Relaxed surfaces of ThY2InN2 (P63/mmc)

Miller indices refer to the conventional cell with roughly a = 3.5 Å, c = 21.5 Å. A slab's termination, or an adsorbate's site, needn't be the most stable one. Unless it was free, the lattice is the bulk crystal's, which may come from another functional.

A (0001) slab (2 In, 4 N, 2 Th and 4 Y atoms), relaxed in PBEsol with the first 6 atoms held:
12
Lattice="3.5344 0 0 -1.7672 3.0609 0 0 0 34.6148" pbc="T T F"
Th 0 0 13.207
N 0 2.041 14.778
Y 1.767 1.02 16.011
In 0 0 18.604
Y 1.767 1.02 21.196
N 0 2.041 22.43
In 0 0 7.857
Y 0 2.041 10.413
N 1.767 1.02 11.639
Th 0 0 24.003
N 1.767 1.02 25.602
Y 0 2.041 26.771

A (10-10) slab (8 In, 16 N, 8 Th and 16 Y atoms), relaxed in PBEsol:
48
Lattice="3.5344 0 0 0 21.5875 0 0 0 30.9244" pbc="T T F"
In 0 5.397 8.158
Y 1.767 2.813 8.957
Y 1.767 7.98 8.957
N 0 1.653 9.964
N 0 9.141 9.964
In 1.767 5.397 10.831
Th 1.767 0.147 10.971
Th 1.767 10.647 10.971
N 0 12.17 11.905
N 0 20.211 11.905
Y 0 2.955 11.993
Y 0 7.839 11.993
Y 1.767 13.5 12.808
Y 1.767 18.882 12.808
N 1.767 1.607 12.901
N 1.767 9.187 12.901
In 0 16.191 13.847
Th 0 0.061 13.972
Th 0 10.733 13.972
In 0 5.397 14.222
N 1.767 12.365 14.848
N 1.767 20.016 14.848
Y 1.767 2.805 15.057
Y 1.767 7.989 15.057
Y 0 13.599 15.868
Y 0 18.783 15.868
N 0 1.572 16.076
N 0 9.222 16.076
In 1.767 16.191 16.703
Th 1.767 10.855 16.953
Th 1.767 21.526 16.953
In 1.767 5.397 17.077
N 0 12.401 18.023
N 0 19.981 18.023
Y 0 2.706 18.116
Y 0 8.088 18.116
Y 1.767 13.749 18.931
Y 1.767 18.632 18.931
N 1.767 1.376 19.019
N 1.767 9.417 19.019
Th 0 10.94 19.953
Th 0 21.441 19.953
In 0 16.191 20.094
N 1.767 12.447 20.96
N 1.767 19.934 20.96
Y 0 13.607 21.967
Y 0 18.774 21.967
In 1.767 16.191 22.766

A (10-11) slab (8 In, 16 N, 8 Th and 16 Y atoms), relaxed in PBEsol with the first 28 atoms held:
48
Lattice="3.5344 0 0 1.7672 21.8034 0 0 0 30.9139" pbc="T T F"
Y 3.534 7.338 12.215
N 1.767 0.839 12.324
In 1.767 15.601 12.356
N 3.534 11.669 12.829
Th 1.767 20.944 13.113
N 1.767 8.415 13.398
In 3.534 4.484 13.871
N 3.534 19.246 13.903
Y 1.767 12.747 14.012
Y 1.767 1.774 14.517
Th 3.534 9.827 14.629
Y 1.767 17.881 14.74
Y 1.767 6.908 15.245
N 3.534 0.409 15.354
In 3.534 15.171 15.386
N 1.767 11.239 15.859
Th 3.534 20.514 16.144
N 3.534 7.986 16.429
In 1.767 4.054 16.902
N 1.767 18.816 16.934
Y 3.534 12.317 17.043
Y 3.534 1.344 17.548
Th 1.767 9.398 17.659
Y 3.534 17.451 17.771
Y 3.534 6.478 18.276
In 1.767 14.741 18.417
N 3.534 21.783 18.385
N 3.534 10.81 18.89
In 3.534 5.352 8.24
Y 1.767 2.629 8.574
N 3.534 1.304 9.344
Y 1.767 7.878 9.301
Th 3.534 21.46 10.168
N 3.534 8.912 10.421
In 1.767 4.949 10.861
N 1.767 19.794 10.888
Y 3.534 2.269 11.544
Th 1.767 10.286 11.694
Y 3.534 18.41 11.656
Th 1.767 20.098 19.083
N 1.767 7.631 19.42
N 3.534 18.424 19.949
Y 1.767 11.932 20.001
Th 3.534 9.021 20.593
Y 1.767 17.1 20.716
In 3.534 14.42 21.323
N 1.767 10.408 21.904
Y 3.534 11.463 22.846

A (10-12) slab (8 In, 16 N, 8 Th and 16 Y atoms), relaxed in PBEsol:
48
Lattice="3.5344 0 0 0 22.4387 0 0 0 29.9107" pbc="T T F"
Y 1.767 7.138 8.049
N 0 8.082 9.106
In 1.767 4.178 9.234
Y 0 1.544 9.481
N 1.767 0.133 10.084
Th 1.767 9.295 10.539
Th 0 20.841 10.654
Y 0 6.394 10.888
N 1.767 19.115 11.149
Y 0 17.629 11.692
N 0 10.474 11.846
In 0 3.486 12.072
N 1.767 7.423 12.117
In 1.767 14.788 12.128
Y 1.767 0.81 12.394
N 0 21.731 12.912
Y 1.767 11.616 12.969
Th 0 8.627 13.503
Th 1.767 19.969 13.527
Y 1.767 5.654 13.857
N 0 18.166 13.962
Y 1.767 16.713 14.644
In 0 13.889 14.691
N 1.767 9.995 14.764
N 0 6.598 15.146
In 1.767 2.704 15.22
Y 0 22.319 15.266
N 1.767 20.866 15.949
Y 0 10.939 16.054
Th 1.767 7.966 16.407
Th 0 19.063 16.384
Y 0 4.978 16.941
N 1.767 17.301 16.999
Y 0 15.783 17.516
In 0 1.805 17.783
N 0 9.17 17.794
In 1.767 13.108 17.839
N 1.767 6.119 18.064
Y 1.767 21.403 18.219
N 0 19.917 18.762
Y 1.767 10.199 19.023
Th 1.767 18.191 19.256
Th 0 7.298 19.372
N 0 16.461 19.826
Y 1.767 15.049 20.429
In 0 12.415 20.677
N 1.767 8.511 20.805
Y 0 9.455 21.862
